Relaxed crystal structures

CaAgGe (P-62m), relaxed in r2SCAN:
{"group": "P-62m", "cell": {"a": 7.08, "c": 4.439}, "sites": [["Ca", "3f", 0.4291, 0, 0], ["Ag", "3g", 0.7596, 0, 0.5], ["Ge", "1a", 0, 0, 0], ["Ge", "2d", "1/3", "2/3", 0.5]]}

HoMgGe (P-62m), relaxed in r2SCAN:
{"group": "P-62m", "cell": {"a": 7.32, "c": 4.195}, "sites": [["Mg", "3f", 0.2519, 0, 0], ["Ho", "3g", 0.597, 0, 0.5], ["Ge", "1b", 0, 0, 0.5], ["Ge", "2c", "1/3", "2/3", 0]]}

YbAgGe (P-62m), relaxed in PBEsol:
{"group": "P-62m", "cell": {"a": 7, "c": 4.219}, "sites": [["Yb", "3f", 0.4223, 0, 0], ["Ag", "3g", 0.7547, 0, 0.5], ["Ge", "1a", 0, 0, 0], ["Ge", "2d", "1/3", "2/3", 0.5]]}
